Relaxed structures from a DFT study of an O vacancy near the interface of amorphous Al2O3 on amorphous InGa3Zn2O8

They can include metastable forms and reference structures, such as a clean host or a free molecule. Learned potentials proposed many of the starting structures, and made any amorphous part.

A periodic cell (Al52Ga30In10O157Zn20), relaxed in r2SCAN:
269
Lattice="11 0 0 0 11 0 0 0 25.3497" pbc="T T T"
O 7.817 9.342 0.232
Ga 8.261 3.87 0.279
O 0.227 9.86 0.294
In 2.438 3.866 0.508
O 5.509 7.132 0.647
Zn 7.517 0.315 0.712
Zn 3.559 0.652 0.679
Ga 9.535 9.058 0.942
Ga 5.47 5.198 0.965
Ga 3.381 7.295 1.02
O 5.761 3.18 1.213
O 3.616 5.429 1.242
O 8.88 5.413 1.236
In 10.918 6.143 1.243
O 1.464 7.691 1.201
O 2.953 2.239 1.706
O 8.881 2.774 1.661
O 3.247 10.073 1.728
O 0.312 0.921 1.808
Zn 10.829 2.799 1.766
Zn 1.393 9.684 1.906
O 8.931 10.521 2.144
O 6.225 0.334 2.18
O 0.732 4.411 2.334
O 9.82 7.763 2.337
Ga 6.002 2.078 2.621
O 5.964 5.502 2.802
Zn 8.245 6.406 2.798
O 3.888 7.799 2.793
O 7.184 7.995 3.061
Ga 10.231 0.316 3.203
Zn 8.604 3.707 3.283
Ga 5.57 7.265 3.367
Ga 3.81 9.825 3.448
Ga 2.793 1.971 3.483
In 7.238 10.002 3.477
O 0.342 9.781 3.616
O 4.615 2.523 3.873
Zn 4.732 4.553 3.898
O 0.914 6.679 3.876
O 7.225 2.438 3.97
Ga 10.672 8.028 3.967
Ga 1.232 4.779 4.082
O 2.837 0.304 4.15
O 9.992 1.83 4.296
O 8.677 5.247 4.34
Zn 2.75 7.11 4.346
O 5.376 9.745 4.404
O 1.727 2.919 4.597
O 3.075 5.187 4.685
O 8.649 10.664 4.913
O 2.913 8.882 5.062
Zn 1.562 10.314 5.133
Ga 8.298 1.514 5.216
O 5.13 7.212 5.191
Ga 5.498 2.442 5.554
O 5.889 4.258 5.622
O 10.001 7.974 5.646
O 0.501 4.676 5.837
Zn 10.703 2.874 5.865
Ga 4.58 8.844 5.993
O 6.646 1.121 6.118
In 7.797 4.981 6.25
Zn 4.792 5.827 6.415
O 8.748 2.854 6.51
In 2.434 3.846 6.533
Zn 10.735 6.31 6.598
O 4.053 2.432 6.733
In 9.126 9.573 6.699
O 0.509 10.284 6.689
O 4.525 10.438 7.007
O 7.092 9.161 7.213
O 0.962 2.43 7.445
O 1.341 7.044 7.443
Ga 6.302 10.801 7.403
O 9.189 5.731 7.518
O 6.306 6.009 7.654
Zn 1.509 0.553 7.764
O 3.628 5.081 7.755
O 4.202 8.047 7.819
Ga 0.846 8.728 7.76
O 8.863 0.248 8.096
Ga 4.448 1.925 8.447
In 8.05 2.213 8.493
O 10.115 8.826 8.474
O 6.132 1.174 8.703
Zn 2.876 6.696 8.694
Ga 3.857 9.79 8.699
In 6.185 7.826 8.775
O 3.155 0.745 8.9
O 2.007 9.571 8.861
Ga 5.459 4.828 8.95
O 7.139 3.998 9.079
Ga 0.388 2.734 9.21
Zn 8.791 5.117 9.281
O 9.671 3.227 9.543
O 5.506 9.719 9.624
O 0.254 0.882 9.73
O 4.516 3.298 9.664
O 1.628 3.96 9.817
Ga 9.597 10.942 9.803
Ga 9.508 7.913 9.932
O 4.883 6.298 9.97
O 7.778 7.353 10.001
Zn 1.912 0.059 10.363
O 10.048 6.235 10.412
Zn 6.32 0.252 10.563
O 8.224 1.021 10.575
O 2.083 6.941 10.58
Ga 3.096 3.355 10.822
O 9.82 9.484 10.996
In 0.752 5.401 11.184
O 3.026 9.806 11.27
O 2.476 1.749 11.5
In 9.194 2.608 11.679
Zn 7.891 6.322 11.737
Ga 4.493 6.356 11.767
Ga 2.214 8.297 11.849
O 5.341 1.046 12.047
O 3.563 4.681 12.041
O 0.038 3.545 12.061
O 8.223 4.466 12.124
O 6.123 6.902 12.432
Zn 3.705 0.174 12.484
O 10.324 1.061 12.808
Ga 1.102 1.541 12.778
O 3.526 7.488 12.93
Ga 9.897 9.132 12.852
O 8.551 7.849 12.983
O 0.675 8.357 12.98
O 0.708 5.675 13.287
Ga 6.21 1.895 13.388
O 2.018 0.045 13.48
Ga 6.789 8.262 13.529
O 8.058 2.124 13.608
O 6.017 3.704 13.665
Al 0.218 4.08 13.832
Zn 4.126 4.141 13.772
Al 7.868 4.105 13.818
O 6.603 10.056 13.759
O 1.439 2.795 14.02
Al 0.763 7.096 14.267
O 9.771 10.049 14.445
Ga 9.488 0.962 14.575
O 9.587 4.029 14.553
Al 3.787 7.517 14.745
O 7.544 5.621 14.794
O 4.249 5.736 15.005
O 5.557 1.399 15.107
O 5.804 7.642 15.087
O 3.438 9.287 15.106
Al 2.092 10.489 15.127
O 2.156 6.85 15.268
O 10.403 7.327 15.33
Al 6.513 10.877 15.29
O 3.355 3.47 15.522
Al 5.92 5.827 15.622
Al 8.836 6.541 15.691
Al 1.574 2.533 15.802
O 0.881 4.321 15.822
O 8.108 0.394 15.894
O 10.63 1.92 15.866
Al 2.581 5.176 15.876
O 2.397 0.971 16.03
Al 10.03 9.038 15.958
O 0.777 9.677 16.032
O 8.327 8.256 16.059
Al 4.866 2.739 16.165
Al 9.943 3.603 16.335
O 5.904 4.168 16.474
O 5.79 9.847 16.493
Al 6.651 8.268 16.699
Al 4.144 9.342 16.751
O 8.227 2.902 16.879
O 9.131 5.225 16.876
O 4.212 7.657 17.146
O 6.814 6.414 17.171
Al 7.467 4.46 17.277
Al 8.076 1.254 17.446
O 2.694 5.312 17.627
O 4.424 2.015 17.669
O 3.029 10.233 17.658
O 1.678 2.599 17.755
Al 1.289 9.654 17.762
Al 2.815 1.062 17.91
O 10.306 9.155 18.055
O 10.468 3.511 18.166
O 1.577 7.989 18.243
O 6.642 0.703 18.326
Al 3.031 6.953 18.254
Al 1.336 4.353 18.407
O 6.964 8.647 18.419
O 9.47 0.835 18.455
Al 0.045 1.822 18.495
O 1.024 0.238 18.559
O 0.279 5.79 18.574
Al 9.629 5.101 18.879
Al 7.392 6.985 18.871
Al 10.889 7.505 18.868
O 7.771 4.709 19.002
O 9.126 6.915 19.002
Al 5.237 1.651 19.228
Al 9.536 10.265 19.331
Al 6.475 10.158 19.379
O 3.529 0.97 19.663
O 4.871 9.374 19.739
O 3.616 6.677 19.899
O 6.17 6.435 20.045
O 1.91 4.24 20.143
O 0.548 1.903 20.218
O 5.993 3.084 20.159
O 8.041 10.082 20.236
Al 6.642 4.749 20.389
Al 1.053 0.172 20.472
O 5.856 0.599 20.635
O 9.924 4.816 20.622
O 0.23 7.687 20.597
O 2.193 9.776 20.573
Al 5.021 7.792 20.703
Al 3.856 10.501 20.68
O 10.506 10.355 20.761
Al 3.01 5.406 21.047
Al 1.278 3.026 21.309
Al 0.009 6.085 21.393
Al 6.585 1.99 21.53
Al 1.803 8.208 21.539
O 6.364 8.516 21.672
O 1.726 6.312 21.899
O 3.647 8.211 21.909
Al 7.678 9.568 21.907
O 8.304 2.34 22.021
O 7.415 4.879 22.002
Al 9.179 4.203 22.195
O 1.072 0.387 22.272
O 2.644 2.457 22.347
O 0.12 3.675 22.447
O 3.985 10.95 22.474
Al 10.688 10.188 22.592
Al 4.017 3.589 22.703
O 9.867 6.092 22.725
O 9.171 9.054 22.725
O 5.59 2.633 22.844
O 7.146 0.044 22.916
O 0.878 8.838 23.048
Al 2.532 0.821 23.07
O 5.099 6.343 23.236
Al 6.679 5.716 23.406
Al 8.458 1.297 23.471
Al 4.264 7.841 23.494
Al 5.418 10.765 23.545
Al 9.283 7.476 23.567
O 9.988 0.458 23.891
O 9.249 3.886 24.062
O 7.628 7.076 24.069
Al 0.013 3.885 24.16
O 5.394 9.105 24.167
O 4.006 3.501 24.503
O 2.914 7.913 24.631
O 2.101 0.51 24.718
Al 5.669 2.628 24.744
O 6.614 4.57 24.823
Al 1.092 8.351 24.785
O 5.113 0.877 24.876
O 7.529 1.91 24.865
O 0.927 5.119 25.001
O 10.302 7.667 25.006
Al 6.609 8.165 25.073
O 0.486 2.544 25.183
Al 0.396 0.71 25.27

A periodic cell (Al52Ga30In10O157Zn20, charge +1, net moment 1 μB), relaxed in r2SCAN:
269
Lattice="11 0 0 0 11 0 0 0 25.3497" pbc="T T T"
O 7.803 9.315 0.218
Ga 8.264 3.886 0.281
O 0.225 9.849 0.281
O 5.439 7.057 0.535
In 2.377 3.841 0.593
Zn 7.528 0.299 0.724
Zn 3.555 0.637 0.687
Ga 9.527 9.045 0.938
Ga 5.434 5.152 0.979
Ga 3.355 7.255 1.019
O 5.758 3.158 1.234
O 8.877 5.424 1.225
O 1.453 7.687 1.2
O 3.584 5.393 1.29
In 10.916 6.136 1.263
O 2.951 2.204 1.732
O 8.85 2.781 1.662
O 3.242 10.045 1.712
O 0.294 0.894 1.814
Zn 10.788 2.764 1.803
Zn 1.382 9.69 1.905
O 8.922 10.508 2.129
O 6.216 0.317 2.175
O 0.734 4.374 2.333
O 9.809 7.759 2.34
Ga 5.995 2.052 2.64
O 5.955 5.497 2.793
Zn 8.233 6.415 2.788
O 3.891 7.777 2.78
O 7.142 7.999 2.962
Ga 10.215 0.285 3.222
Zn 8.57 3.721 3.284
Ga 5.562 7.253 3.389
Ga 3.808 9.797 3.434
Ga 2.797 1.947 3.511
In 7.231 9.986 3.474
O 0.341 9.762 3.618
O 0.901 6.652 3.839
O 4.614 2.509 3.888
Zn 4.731 4.541 3.903
O 7.226 2.432 3.969
Ga 10.67 8.011 3.968
O 2.839 0.271 4.147
Ga 1.235 4.756 4.085
O 9.997 1.826 4.286
O 8.661 5.265 4.328
Zn 2.734 7.091 4.327
O 5.372 9.717 4.394
O 1.729 2.904 4.613
O 3.073 5.181 4.682
O 8.666 10.658 4.883
O 2.914 8.851 5.052
Zn 1.567 10.288 5.137
Ga 8.303 1.512 5.208
O 5.158 7.202 5.203
Ga 5.502 2.436 5.567
O 5.895 4.253 5.617
O 10.002 7.966 5.646
O 0.5 4.673 5.835
Zn 10.706 2.865 5.868
Ga 4.576 8.833 5.993
O 6.653 1.105 6.104
In 7.799 4.989 6.246
Zn 4.796 5.813 6.416
O 8.745 2.859 6.494
In 2.431 3.843 6.548
Zn 10.741 6.306 6.606
O 4.058 2.432 6.741
In 9.136 9.576 6.69
O 0.516 10.28 6.691
O 4.524 10.435 6.997
O 7.103 9.161 7.204
O 0.962 2.428 7.446
Ga 6.301 10.795 7.398
O 9.188 5.737 7.515
O 1.337 7.047 7.456
O 6.313 6.002 7.653
Zn 1.513 0.554 7.769
O 3.629 5.081 7.754
O 4.209 8.048 7.814
Ga 0.849 8.732 7.774
O 8.879 0.257 8.072
Ga 4.457 1.927 8.454
In 8.054 2.213 8.474
O 10.116 8.854 8.484
O 6.141 1.174 8.692
Zn 2.893 6.703 8.68
Ga 3.861 9.795 8.695
In 6.195 7.826 8.766
O 3.163 0.75 8.908
O 2.014 9.576 8.87
Ga 5.478 4.829 8.958
O 7.152 3.994 9.094
Ga 0.394 2.739 9.214
Zn 8.802 5.114 9.275
O 9.671 3.221 9.52
O 5.513 9.72 9.611
O 0.264 0.886 9.73
O 4.533 3.302 9.668
O 1.649 3.972 9.788
Ga 9.614 10.929 9.775
Ga 9.509 7.92 9.931
O 4.896 6.304 9.963
O 7.782 7.359 10.003
Zn 1.921 0.076 10.373
O 10.062 6.243 10.392
Zn 6.33 0.247 10.555
O 8.234 1.001 10.558
O 2.114 6.97 10.572
Ga 3.107 3.374 10.813
O 9.832 9.488 10.997
In 0.786 5.436 11.132
O 3.037 9.83 11.282
O 2.485 1.782 11.52
In 9.174 2.595 11.644
Zn 7.896 6.321 11.731
Ga 4.501 6.374 11.756
Ga 2.231 8.318 11.851
O 5.356 1.06 12.035
O 0.035 3.551 11.958
O 3.559 4.704 12.033
O 8.259 4.473 12.132
O 6.133 6.903 12.432
Zn 3.72 0.197 12.485
O 10.34 1.115 12.824
Ga 1.123 1.575 12.8
Ga 9.907 9.129 12.846
O 3.538 7.498 12.928
O 8.565 7.846 12.983
O 0.692 8.363 12.982
O 0.693 5.676 13.262
Ga 6.218 1.914 13.374
O 2.027 0.084 13.485
Ga 6.801 8.271 13.515
O 8.067 2.143 13.606
O 6.029 3.723 13.652
Al 0.138 4.08 13.667
O 6.619 10.064 13.743
Al 7.879 4.108 13.819
Zn 4.145 4.169 13.757
O 1.369 2.875 14.047
Al 0.773 7.089 14.256
O 9.787 10.061 14.43
Ga 9.504 0.977 14.577
O 9.62 4.046 14.555
Al 3.797 7.524 14.739
O 7.565 5.62 14.802
O 4.271 5.748 15.008
O 5.571 1.413 15.093
O 5.824 7.654 15.079
O 3.432 9.297 15.092
Al 2.089 10.503 15.121
O 2.165 6.832 15.256
O 10.419 7.336 15.323
Al 6.532 10.895 15.268
O 3.365 3.474 15.496
Al 5.94 5.839 15.62
Al 8.854 6.552 15.69
Al 1.56 2.542 15.819
O 8.125 0.401 15.887
O 10.644 1.922 15.885
Al 2.618 5.172 15.884
Al 10.039 9.049 15.941
O 2.402 0.984 16.02
O 0.779 9.692 16.035
Al 4.879 2.751 16.15
O 0.929 4.313 16.074
O 8.342 8.268 16.057
Al 9.983 3.619 16.34
O 5.92 4.178 16.471
O 5.802 9.875 16.476
Al 6.658 8.29 16.68
Al 4.155 9.378 16.723
O 8.252 2.913 16.85
O 9.158 5.239 16.877
O 4.238 7.693 17.123
O 6.835 6.43 17.172
Al 7.494 4.465 17.258
Al 8.095 1.271 17.434
O 2.761 5.331 17.634
O 4.431 2.032 17.657
O 3.04 10.246 17.658
O 1.688 2.561 17.784
Al 1.293 9.664 17.76
Al 2.827 1.071 17.905
O 10.314 9.153 18.068
O 10.469 3.507 18.186
Al 3.052 6.984 18.206
O 1.592 7.999 18.236
O 6.653 0.743 18.328
Al 1.316 4.357 18.253
O 6.971 8.681 18.403
O 9.471 0.834 18.46
Al 0.051 1.818 18.5
O 1.022 0.225 18.58
O 0.297 5.798 18.584
Al 9.646 5.095 18.881
Al 7.406 7.027 18.855
Al 10.9 7.513 18.863
O 7.805 4.667 18.987
O 9.134 6.914 19.024
Al 5.235 1.689 19.22
Al 9.538 10.266 19.339
Al 6.488 10.197 19.362
O 3.538 0.995 19.658
O 4.901 9.399 19.773
O 3.636 6.702 19.86
O 6.186 6.439 20.019
O 1.942 4.225 20.099
O 0.536 1.901 20.226
O 5.93 3.149 20.189
O 8.035 10.08 20.247
Al 6.697 4.769 20.358
Al 1.048 0.175 20.477
O 5.861 0.647 20.634
O 9.936 4.818 20.631
O 0.258 7.7 20.597
O 2.214 9.795 20.592
Al 5.044 7.806 20.705
Al 3.87 10.54 20.674
O 10.506 10.351 20.777
Al 2.877 5.503 20.892
Al 1.256 3.047 21.285
Al 10.968 6.118 21.397
Al 6.565 2.035 21.532
Al 1.806 8.251 21.555
O 6.379 8.463 21.705
O 1.705 6.29 21.908
O 3.647 8.163 21.913
Al 7.673 9.548 21.913
O 8.281 2.329 22.031
O 7.423 4.866 21.989
Al 9.186 4.2 22.205
O 1.075 0.412 22.274
O 2.655 2.521 22.338
O 0.12 3.67 22.458
O 3.985 10.97 22.471
Al 10.681 10.194 22.604
O 9.843 6.1 22.73
O 9.166 9.041 22.731
Al 4.019 3.54 22.845
O 7.125 0.006 22.931
O 5.582 2.679 22.867
Al 2.532 0.841 23.071
O 5.007 6.15 23.099
O 0.883 8.85 23.052
Al 6.65 5.664 23.393
Al 8.434 1.265 23.468
Al 4.25 7.721 23.491
Al 9.239 7.468 23.583
Al 5.401 10.711 23.555
O 9.977 0.451 23.887
O 7.569 7.046 24.05
O 9.243 3.889 24.063
O 5.356 9.035 24.147
Al 0.006 3.875 24.175
O 3.986 3.482 24.586
O 2.886 7.813 24.606
O 2.098 0.533 24.716
Al 5.696 2.595 24.791
O 6.597 4.536 24.824
Al 1.077 8.327 24.785
O 5.101 0.854 24.864
O 7.518 1.884 24.866
O 0.919 5.112 25.011
O 10.281 7.656 25.004
Al 6.586 8.143 25.084
O 0.466 2.537 25.205
Al 0.39 0.703 25.279

A periodic cell (Al52Ga30In10O157Zn20, charge +2), relaxed in HSE06:
269
Lattice="11 0 0 0 11 0 0 0 25.3497" pbc="T T T"
O 0.227 9.947 0.223
Ga 8.394 3.817 0.292
In 2.462 3.841 0.423
Zn 7.305 0.259 0.549
Zn 3.716 0.598 0.654
Ga 9.463 9.097 0.85
Ga 5.414 4.866 1.008
O 3.684 5.49 1.001
O 8.922 5.419 1.135
Ga 3.077 7.249 1.134
O 5.755 3.038 1.206
In 10.885 6.172 1.242
O 1.321 7.772 1.302
O 3.015 2.258 1.664
O 9.04 2.808 1.693
Zn 10.961 2.856 1.738
O 3.213 10.098 1.747
O 0.334 0.956 1.762
Zn 1.333 9.934 1.9
O 8.893 10.521 2.065
O 6.175 0.293 2.168
O 0.809 4.481 2.289
O 9.742 7.805 2.286
Ga 5.993 2.009 2.679
O 5.876 5.542 2.684
Zn 8.213 6.393 2.71
O 3.892 7.744 2.71
O 7.095 7.972 2.846
Ga 10.155 0.377 3.129
Zn 8.679 3.629 3.353
Ga 5.538 7.305 3.424
Ga 3.801 9.856 3.449
In 7.241 9.948 3.393
Ga 2.808 2 3.452
O 0.279 9.861 3.597
O 7.241 2.416 3.943
O 4.619 2.544 3.876
O 0.847 6.718 3.876
Ga 10.621 8.09 3.904
Zn 4.761 4.597 3.968
O 2.851 0.337 4.143
Ga 1.222 4.801 4.059
O 9.931 1.829 4.3
O 8.567 5.254 4.276
Zn 2.687 7.126 4.347
O 5.387 9.588 4.325
O 1.724 2.942 4.546
O 3.043 5.223 4.601
O 8.564 10.641 4.877
O 2.929 8.892 4.997
Zn 1.548 10.323 5.101
Ga 8.228 1.473 5.23
O 5.128 7.138 5.216
Ga 5.422 2.433 5.594
O 5.855 4.244 5.628
O 9.928 8.018 5.58
O 0.428 4.676 5.768
Zn 10.609 2.895 5.905
Ga 4.577 8.8 5.987
O 6.562 1.091 6.085
In 7.755 4.976 6.206
O 8.659 2.841 6.507
In 2.345 3.84 6.502
Zn 4.735 5.805 6.529
Zn 10.685 6.348 6.525
O 3.985 2.446 6.744
In 9.048 9.558 6.675
O 0.542 10.311 6.688
O 4.494 10.407 6.966
O 7.038 9.143 7.211
O 0.905 2.465 7.444
O 1.231 7.109 7.432
Ga 6.257 10.792 7.42
O 9.146 5.715 7.451
O 3.411 5.114 7.693
O 6.273 5.921 7.722
Zn 1.482 0.599 7.767
O 4.194 8.011 7.796
Ga 0.796 8.791 7.79
O 8.807 0.25 8.054
Ga 4.405 1.945 8.451
In 8.039 2.205 8.52
O 10.055 8.91 8.496
O 6.097 1.2 8.683
Zn 2.753 6.692 8.668
Ga 3.829 9.772 8.655
In 6.151 7.806 8.793
O 3.131 0.74 8.888
O 2.011 9.524 8.91
Ga 5.582 4.816 9.124
Ga 0.384 2.725 9.238
Zn 8.85 5.107 9.238
O 7.203 3.97 9.258
O 9.67 3.202 9.537
O 4.486 3.335 9.642
O 5.48 9.734 9.569
O 0.252 0.854 9.687
Ga 9.595 10.903 9.745
O 1.606 3.955 9.859
Ga 9.472 7.926 9.94
O 4.905 6.289 10.021
O 7.756 7.338 10
Zn 1.918 0.052 10.377
O 10.061 6.252 10.363
O 8.226 0.995 10.546
Zn 6.289 0.259 10.559
O 2.083 6.926 10.618
Ga 3.088 3.377 10.84
O 9.802 9.48 11.006
In 0.728 5.416 11.183
O 2.985 9.808 11.345
O 2.455 1.78 11.538
In 9.134 2.581 11.673
Zn 7.862 6.312 11.767
Ga 4.478 6.361 11.81
Ga 2.206 8.28 11.895
O 10.982 3.532 12.012
O 5.348 1.025 12.085
O 3.587 4.668 12.067
O 8.258 4.464 12.205
Zn 3.689 0.173 12.523
O 6.107 6.9 12.472
Ga 1.095 1.589 12.832
O 10.317 1.109 12.857
Ga 9.879 9.105 12.854
O 3.501 7.461 12.982
O 8.531 7.843 12.991
O 0.655 8.325 13.017
O 0.629 5.639 13.302
Ga 6.215 1.856 13.438
O 1.993 0.106 13.527
O 8.058 2.11 13.649
Ga 6.78 8.25 13.575
O 6.029 3.667 13.714
Al 0.06 4.052 13.723
Zn 4.161 4.131 13.794
O 6.613 10.043 13.822
Al 7.849 4.09 13.879
O 1.298 2.865 14.114
Al 0.732 7.05 14.291
O 9.747 10.031 14.443
Ga 9.475 0.952 14.601
O 9.568 4.038 14.664
Al 3.765 7.488 14.81
O 7.535 5.602 14.862
O 4.249 5.709 15.038
O 5.807 7.627 15.127
O 3.386 9.292 15.086
Al 2.035 10.483 15.14
O 5.563 1.371 15.155
O 2.126 6.773 15.285
Al 6.532 10.861 15.348
O 10.375 7.281 15.36
O 3.348 3.418 15.52
Al 5.912 5.81 15.67
Al 8.819 6.496 15.777
O 10.574 1.901 15.94
Al 1.492 2.499 15.877
Al 2.604 5.105 15.886
Al 10 9.001 15.928
O 8.121 0.391 15.951
O 2.348 0.942 16.075
O 8.327 8.223 16.127
O 0.726 9.663 16.058
Al 4.856 2.708 16.203
O 0.91 4.272 16.169
Al 9.892 3.568 16.442
O 5.873 4.147 16.531
O 5.79 9.827 16.542
Al 4.123 9.371 16.697
Al 6.647 8.238 16.756
O 8.18 2.901 17.046
O 9.062 5.197 17.008
O 4.13 7.672 17.041
O 6.741 6.41 17.235
Al 7.378 4.449 17.428
Al 8.107 1.226 17.514
O 2.743 5.294 17.627
O 4.439 1.96 17.711
O 3.026 10.19 17.696
O 1.664 2.516 17.83
Al 1.24 9.634 17.777
Al 2.82 1.024 17.937
Al 2.929 6.97 18.096
Al 1.272 4.34 18.215
O 10.32 9.134 18.168
O 10.437 3.477 18.257
O 1.514 7.978 18.255
O 6.679 0.645 18.384
O 9.487 0.813 18.549
O 6.941 8.591 18.485
O 1.041 0.19 18.629
Al 0.059 1.805 18.59
O 0.263 5.769 18.604
Al 9.605 5.114 18.936
Al 7.363 6.894 18.973
Al 10.869 7.472 18.973
O 9.111 6.907 19.09
O 7.539 4.887 19.154
Al 5.28 1.618 19.272
Al 6.547 10.122 19.41
Al 9.603 10.245 19.401
O 3.545 0.93 19.707
O 3.536 6.766 19.745
O 2 4.232 20.05
O 5.012 9.329 19.976
O 6.046 2.992 20.216
O 0.619 1.87 20.29
O 6.147 6.625 20.305
O 8.089 9.986 20.306
Al 1.171 0.129 20.487
Al 6.29 4.778 20.612
Al 4.779 7.713 20.584
O 5.889 0.528 20.672
O 9.897 4.787 20.658
O 0.287 7.525 20.707
O 2.311 9.692 20.661
Al 3.95 10.531 20.741
Al 3.011 5.46 20.807
O 10.592 10.365 20.826
Al 1.446 3.027 21.241
O 4.495 4.772 21.527
Al 0.184 5.817 21.487
Al 6.773 1.878 21.561
Al 1.815 8.139 21.589
O 8.438 2.583 21.901
O 1.907 6.25 21.909
O 3.778 8.021 22.035
Al 9.007 4.325 22.128
O 7.294 4.987 22.131
Al 7.954 9.947 22.056
O 1.233 0.404 22.274
O 2.848 2.49 22.268
O 0.538 3.971 22.383
O 4.056 10.936 22.512
Al 10.836 10.275 22.646
Al 4.265 3.447 22.697
O 6.506 9.216 22.67
O 7.462 0.506 22.785
O 9.985 5.987 22.799
O 9.346 9.165 22.787
O 5.779 2.588 22.866
Al 2.659 0.872 23.077
O 0.951 8.843 23.076
Al 8.731 1.727 23.481
Al 9.498 7.511 23.467
Al 5.525 10.64 23.483
Al 6.786 5.787 23.616
Al 4.171 7.991 23.73
O 10.155 0.662 23.843
O 7.872 7.112 23.945
O 9.359 3.685 23.954
O 5.46 6.842 24.034
Al 0.12 4.028 24.057
Al 6.697 8.404 24.31
O 4.155 3.524 24.468
O 5.101 9.257 24.584
O 2.211 0.614 24.723
Al 5.827 2.558 24.721
O 2.781 7.857 24.736
O 5.327 0.824 24.836
Al 1.038 8.423 24.844
O 7.646 2.042 24.908
O 6.697 4.602 24.946
O 0.975 5.211 25.016
O 10.337 7.713 24.996
O 0.622 2.666 25.11
Al 0.476 0.811 25.215
O 7.798 9.409 25.338
